Crystal record: LuNiSiN (P4/nmm)

LuNiSiN was modelled from LaNiSiN (P4/nmm; itself a constructed crystal) by replacing La by Lu.

How was it computed?
Our DFT code relaxed the cell in r2SCAN, with our DFT code's soft PAW datasets, plane waves to 500 eV, Gaussian smearing of 0.1 eV. A copy was also relaxed with PBEsol (our DFT code).

Computing times, on virtual CPUs of a shared AMD EPYC server
Method | k-points | One run
r2SCAN (our DFT code) | 10×10×5 | 64 s on 1 CPU
PBEsol (our DFT code) | 10×10×5 | 46 s on 1 CPU
MS-PBEl (VASP) | 10×10×5 | not given
TPSS (VASP) | 10×10×5 | not given
HSE06 (our DFT code) | 8×8×4 | 74 s on 4 CPUs
PBEsol+DMFT (w2dynamics) | 12×12×6 | not given
One run is the wall time to compute the 8-atom cell from scratch, at fixed geometry with those k-points, plus any analysis of its bands, orbitals and charges, which differs between methods. DMFT's k-points and times are for primitive cells, which can have fewer atoms, and one run covers its bands and all the iterations of its loop.

The properties listed below are for a state with no moment on Ni. The resistivity is only the part that phonons cause in a perfect, ordered crystal, by the Boltzmann equation with harmonic phonons and no thermal expansion. In tests, half of 74 compounds measured 1.1 to 2 times r2SCAN's value, or 1.2 to 2.1 times PBEsol's, in part from their defects. A quarter measured more, carbides often several times as much, and a few about a third less than was computed. The mean over directions is the inverse of the mean conductivity, and is near a polycrystal's value.

What does the calculation predict?
Method | Formation energy (eV/atom) | Volume per atom (Å³) | Resistivity from phonons at 300 K (mean over directions), in μΩ cm | Bulk modulus (GPa)
r2SCAN | −1.200 | 12.93 | 26.6 | n/a
PBEsol | −1.174 | 12.75 | 23.0 | 170

It has no band gap in r2SCAN. It has none in HSE06 either. Dynamical mean-field theory (PBEsol+DMFT in w2dynamics; U = 8.9 eV and J = 0.93 eV on Ni d; a static U of 6 eV on N p; no 4f states) describes the paramagnet at 600 K. Such results depend on U and J, and some true Mott insulators stay metals. The paramagnet is a Fermi liquid. It has a mass enhancement of 1.1 and no large unscreened d moment.

What is known of its stability?
At 0 K, r2SCAN finds no imaginary vibration in a supercell of 256 atoms.

Where are the atoms?
The crystal is tetragonal (P4/nmm). Its primitive cell in JSON:
{"lattice_angstrom": [[3.5623, 0.0, 0.0], [0.0, 3.5623, 0.0], [0.0, 0.0, 8.1512]], "species": ["N", "N", "Si", "Si", "Ni", "Ni", "Lu", "Lu"], "fractional": [[0.5, 0.0, 0.6206], [0.0, 0.5, 0.3794], [0.5, 0.0, 0.8358], [0.0, 0.5, 0.1642], [0.0, 0.0, 0.0], [0.5, 0.5, 0.0], [0.5, 0.0, 0.3487], [0.0, 0.5, 0.6513]]}